Relaxed structures from a DFT study of P on Si's site next to interstitial H in SiC (P63mc); 4H polytype

They can include metastable forms, forms that only their symmetry keeps from distorting, and reference structures, such as a clean host or a free molecule. Many lattices were held, and may come from another functional. Learned potentials proposed many of the starting structures, and made any amorphous part.

A supercell with the defect (48 C, 1 H, 1 P and 47 Si atoms), relaxed in r2SCAN:
97
Lattice="9.2337 5.3311 0 -9.2337 5.3311 0 0 5.3311 10.0772" pbc="T T T"
Si -1.541 2.661 0.008
Si 1.537 2.668 -0.001
Si 4.62 2.671 0.007
Si -3.079 5.333 -0.001
Si -1.533 7.995 0.001
Si 1.559 7.986 0.015
Si 0.005 10.659 0.002
C -1.554 2.653 1.897
C 1.536 2.666 1.889
C -6.159 5.345 1.89
C -3.08 5.332 1.89
C -0.014 5.325 1.89
C 3.034 5.331 1.86
C 6.189 5.312 1.86
C 1.627 7.945 1.922
C -4.614 8.015 1.896
C -1.518 7.988 1.892
C 4.594 8.032 1.86
C 0.016 10.646 1.892
Si -0.005 1.768 2.52
Si -1.548 4.431 2.521
Si 1.512 4.438 2.515
Si -4.627 4.469 2.516
Si 4.625 4.496 2.535
Si -6.151 7.121 2.521
Si -3.074 7.115 2.52
Si 0.028 7.095 2.524
Si 6.115 7.074 2.535
Si -1.526 9.765 2.513
Si 1.564 9.754 2.524
P 3.244 7.011 2.576
H 4.535 6.266 3.122
C -1.539 4.443 4.417
C 1.535 4.442 4.41
C -6.157 7.108 4.415
C -3.077 7.107 4.415
C -0.003 7.105 4.418
C 3.057 7.12 4.403
C 6.167 7.115 4.43
C -4.617 9.761 4.429
C -1.539 9.772 4.411
C 1.539 9.777 4.416
C 4.615 9.778 4.411
C 0.001 12.438 4.414
Si -3.076 5.333 5.038
Si -0.003 5.331 5.042
Si 3.075 5.317 5.044
Si -7.697 7.995 5.034
Si -4.617 7.99 5.043
Si -1.543 7.998 5.037
Si 1.517 8.01 5.038
Si 4.629 8.007 5.044
Si 7.702 8.001 5.044
Si -3.077 10.662 5.043
Si -0.003 10.664 5.035
Si 3.075 10.665 5.039
C 0 5.33 6.93
C -4.618 7.995 6.931
C -1.54 7.997 6.925
C 1.538 7.998 6.925
C 4.612 7.997 6.925
C -6.159 10.668 6.925
C -3.078 10.662 6.931
C -0.003 10.662 6.924
C 3.076 10.664 6.927
C 6.155 10.662 6.927
C -1.535 13.33 6.933
C 1.537 13.33 6.921
Si -1.539 6.222 7.557
Si 1.534 6.223 7.559
Si -6.161 8.887 7.551
Si -3.078 8.886 7.558
Si -0.004 8.888 7.558
Si 3.075 8.888 7.557
Si 6.157 8.886 7.557
Si -4.618 11.553 7.558
Si -1.54 11.553 7.559
Si 1.534 11.555 7.551
Si 4.615 11.551 7.557
Si 0.004 14.216 7.566
C -1.534 6.22 9.449
C -6.161 8.893 9.441
C 6.158 8.882 9.448
C 1.532 11.554 9.442
C 1.538 6.224 9.452
C -3.077 8.886 9.455
C -0.003 8.886 9.453
C 3.078 8.887 9.453
C -4.618 11.555 9.453
C -1.541 11.551 9.453
C 4.615 11.553 9.454
C 0.012 14.211 9.468
Si -4.626 8.007 10.05
Si -6.157 10.667 10.075
Si -0.003 10.662 10.075
Si 3.065 10.666 10.051
Si 6.165 10.658 10.068

A supercell with the defect (48 C, 1 H, 1 P and 47 Si atoms), relaxed in HSE06:
97
Lattice="9.2337 5.3311 0 -9.2337 5.3311 0 0 5.3311 10.0772" pbc="T T T"
Si -1.541 2.661 0.007
Si 4.62 2.671 0.007
Si -1.533 7.995 0.001
Si 1.559 7.986 0.015
Si 0.005 10.659 0.002
C -1.554 2.652 1.897
C 1.536 2.666 1.889
C -6.159 5.345 1.89
C -3.08 5.332 1.89
C -0.014 5.325 1.89
C 3.035 5.334 1.862
C 6.187 5.313 1.862
C 1.634 7.941 1.924
C -4.614 8.015 1.896
C -1.517 7.988 1.892
C 4.591 8.03 1.862
C 0.017 10.645 1.892
Si -0.005 1.768 2.52
Si -1.548 4.431 2.521
Si 1.512 4.438 2.516
Si -4.627 4.468 2.516
Si 4.624 4.496 2.534
Si -6.151 7.121 2.52
Si -3.073 7.115 2.52
Si 0.029 7.095 2.524
Si 6.115 7.075 2.534
Si -1.527 9.765 2.513
Si 1.564 9.753 2.524
P 3.243 7.012 2.577
H 4.534 6.267 3.139
C -1.539 4.443 4.417
C 1.534 4.442 4.41
C -6.158 7.108 4.415
C -3.078 7.106 4.415
C -0.004 7.105 4.418
C 3.055 7.121 4.4
C 6.167 7.115 4.429
C -4.618 9.76 4.428
C -1.539 9.772 4.411
C 1.538 9.777 4.416
C 4.615 9.778 4.411
C 0.001 12.438 4.414
Si -3.077 5.333 5.037
Si -0.003 5.331 5.041
Si 3.076 5.318 5.041
Si -7.697 7.995 5.034
Si -4.618 7.99 5.042
Si -1.543 7.998 5.036
Si 1.516 8.01 5.038
Si 4.628 8.005 5.041
Si 7.702 8.001 5.044
Si -3.078 10.662 5.041
Si -0.004 10.664 5.035
Si 3.075 10.665 5.039
C 0 5.329 6.93
C -4.618 7.995 6.931
C -1.54 7.997 6.925
C 1.538 7.998 6.926
C 4.611 7.997 6.924
C -6.159 10.669 6.924
C -3.078 10.662 6.93
C -0.003 10.662 6.924
C 3.076 10.664 6.927
C 6.155 10.662 6.927
C -1.535 13.33 6.934
C 1.537 13.33 6.921
Si -1.539 6.221 7.557
Si 1.535 6.223 7.558
Si -6.161 8.888 7.55
Si -3.079 8.886 7.558
Si -0.004 8.888 7.558
Si 3.075 8.888 7.557
Si 6.157 8.885 7.556
Si -4.618 11.553 7.557
Si -1.54 11.553 7.559
Si 1.534 11.555 7.551
Si 4.615 11.551 7.557
Si 0.004 14.216 7.566
C -1.534 6.22 9.449
C -6.161 8.893 9.441
C 6.158 8.882 9.448
C 1.532 11.554 9.442
C 1.538 6.224 9.452
C -3.077 8.886 9.455
C -0.003 8.886 9.453
C 3.078 8.887 9.454
C -4.618 11.556 9.453
C -1.541 11.551 9.453
C 4.615 11.553 9.454
C 0.013 14.21 9.468
Si -4.626 8.007 10.05
Si 1.537 7.999 10.076
Si -6.156 10.668 10.074
Si -3.079 10.664 10.076
Si -0.003 10.662 10.075
Si 3.065 10.666 10.052
Si 6.165 10.658 10.068

A supercell with the defect (48 C, 1 H, 1 P and 47 Si atoms), relaxed in PBEsol:
97
Lattice="9.2337 5.3311 0 -9.2337 5.3311 0 0 5.3311 10.0772" pbc="T T T"
Si -1.541 2.66 0.008
Si 4.62 2.671 0.008
Si -1.534 7.995 0.001
Si 1.559 7.987 0.014
Si 0.005 10.659 0.002
C -1.557 2.651 1.898
C 1.536 2.666 1.889
C -6.16 5.347 1.89
C -3.081 5.332 1.89
C -0.016 5.325 1.89
C 3.034 5.339 1.863
C 6.191 5.31 1.858
C 1.635 7.94 1.924
C -4.615 8.018 1.897
C -1.516 7.987 1.892
C 4.586 8.027 1.864
C 0.018 10.645 1.893
Si -0.006 1.768 2.52
Si -1.549 4.43 2.521
Si 1.511 4.438 2.516
Si -4.628 4.468 2.516
Si 4.626 4.501 2.536
Si -6.151 7.122 2.521
Si -3.074 7.115 2.521
Si 0.028 7.094 2.524
Si 6.111 7.07 2.536
Si -1.526 9.765 2.513
Si 1.565 9.755 2.524
P 3.224 7.023 2.569
H 4.555 6.255 3.149
C -1.539 4.443 4.416
C 1.534 4.441 4.409
C -6.157 7.108 4.415
C -3.077 7.106 4.415
C -0.003 7.105 4.417
C 3.057 7.12 4.394
C 6.168 7.115 4.43
C -4.616 9.76 4.429
C -1.538 9.772 4.41
C 1.539 9.777 4.416
C 4.615 9.778 4.41
C 0.001 12.437 4.413
Si -3.076 5.333 5.037
Si -0.003 5.33 5.041
Si 3.077 5.318 5.04
Si -7.697 7.995 5.034
Si -4.617 7.989 5.044
Si -1.543 7.998 5.036
Si 1.517 8.01 5.038
Si 4.628 8.005 5.04
Si 7.703 8.001 5.045
Si -3.077 10.662 5.042
Si -0.004 10.664 5.035
Si 3.076 10.665 5.039
C 0 5.329 6.93
C -4.618 7.995 6.932
C -1.54 7.997 6.925
C 1.539 7.998 6.926
C 4.61 7.997 6.923
C -6.16 10.67 6.922
C -3.078 10.662 6.931
C -0.003 10.662 6.924
C 3.076 10.664 6.927
C 6.155 10.662 6.926
C -1.534 13.33 6.934
C 1.537 13.33 6.92
Si -6.161 8.888 7.549
Si -1.539 6.222 7.556
Si 1.535 6.223 7.558
Si -3.079 8.886 7.558
Si -0.004 8.888 7.558
Si 3.075 8.889 7.557
Si 6.156 8.885 7.555
Si -4.618 11.553 7.557
Si -1.54 11.553 7.559
Si 1.533 11.555 7.55
Si 4.615 11.551 7.557
Si 0.004 14.216 7.567
C -1.534 6.22 9.448
C -6.162 8.894 9.44
C 6.158 8.881 9.447
C 1.531 11.554 9.441
C 1.538 6.224 9.452
C -3.077 8.886 9.456
C -0.003 8.886 9.453
C 3.078 8.887 9.454
C -4.618 11.556 9.453
C -1.541 11.551 9.453
C 4.615 11.552 9.454
C 0.013 14.21 9.469
Si -4.626 8.006 10.049
Si 1.537 7.999 10.076
Si -6.156 10.668 10.074
Si -3.079 10.664 10.076
Si -0.003 10.662 10.075
Si 3.065 10.666 10.052
Si 6.166 10.657 10.067

A supercell with the defect (48 C, 1 H, 1 P and 47 Si atoms), relaxed in RPBE:
97
Lattice="9.2337 5.3311 0 -9.2337 5.3311 0 0 5.3311 10.0772" pbc="T T T"
Si -1.541 2.66 0.008
Si 4.62 2.671 0.008
Si -1.534 7.995 0.001
Si 1.558 7.987 0.014
Si 0.005 10.659 0.002
C -1.557 2.651 1.898
C 1.536 2.665 1.889
C -6.16 5.346 1.89
C -3.08 5.332 1.89
C -0.016 5.325 1.89
C 3.033 5.334 1.861
C 6.191 5.31 1.858
C 1.632 7.942 1.924
C -4.614 8.018 1.898
C -1.517 7.988 1.892
C 4.591 8.031 1.861
C 0.018 10.645 1.892
Si -0.006 1.767 2.52
Si -1.549 4.43 2.521
Si 1.511 4.437 2.516
Si -4.627 4.469 2.516
Si 4.626 4.501 2.536
Si -6.151 7.122 2.521
Si -3.074 7.116 2.521
Si 0.027 7.094 2.524
Si 6.111 7.071 2.536
Si -1.526 9.764 2.513
Si 1.564 9.755 2.524
P 3.23 7.019 2.571
H 4.548 6.259 3.138
C -1.539 4.443 4.416
C 1.535 4.442 4.409
C -6.157 7.108 4.415
C -3.077 7.106 4.415
C -0.004 7.105 4.417
C 3.056 7.12 4.4
C 6.169 7.115 4.43
C -4.617 9.759 4.43
C -1.538 9.772 4.41
C 1.539 9.777 4.416
C 4.615 9.778 4.41
C 0.001 12.438 4.413
Si -3.076 5.333 5.037
Si -0.003 5.33 5.041
Si 3.077 5.318 5.041
Si -7.697 7.995 5.034
Si -4.617 7.988 5.043
Si -1.543 7.998 5.036
Si 1.516 8.011 5.039
Si 4.628 8.005 5.041
Si 7.704 8.001 5.045
Si -3.077 10.662 5.042
Si -0.004 10.665 5.035
Si 3.076 10.665 5.039
C 0 5.329 6.93
C -4.618 7.995 6.932
C -1.54 7.997 6.925
C 1.538 7.998 6.926
C 4.611 7.997 6.924
C -6.159 10.669 6.924
C -3.078 10.662 6.931
C -0.003 10.662 6.924
C 3.076 10.664 6.927
C 6.155 10.662 6.927
C -1.534 13.33 6.934
C 1.537 13.33 6.921
Si -6.161 8.888 7.55
Si -1.539 6.222 7.557
Si 1.535 6.223 7.559
Si -3.078 8.886 7.558
Si -0.004 8.888 7.559
Si 3.075 8.888 7.557
Si 6.156 8.885 7.556
Si -4.617 11.553 7.558
Si -1.54 11.553 7.559
Si 1.533 11.555 7.55
Si 4.615 11.551 7.557
Si 0.004 14.216 7.567
C -1.534 6.22 9.448
C -6.162 8.894 9.44
C 6.158 8.881 9.447
C 1.531 11.554 9.441
C 1.538 6.224 9.452
C -3.077 8.886 9.455
C -0.004 8.886 9.453
C 3.078 8.886 9.454
C -4.618 11.556 9.453
C -1.541 11.551 9.453
C 4.615 11.552 9.454
C 0.013 14.211 9.469
Si -4.625 8.007 10.048
Si 1.537 7.999 10.076
Si -6.156 10.668 10.074
Si -3.079 10.664 10.076
Si -0.003 10.662 10.075
Si 3.065 10.665 10.05
Si 6.166 10.657 10.066
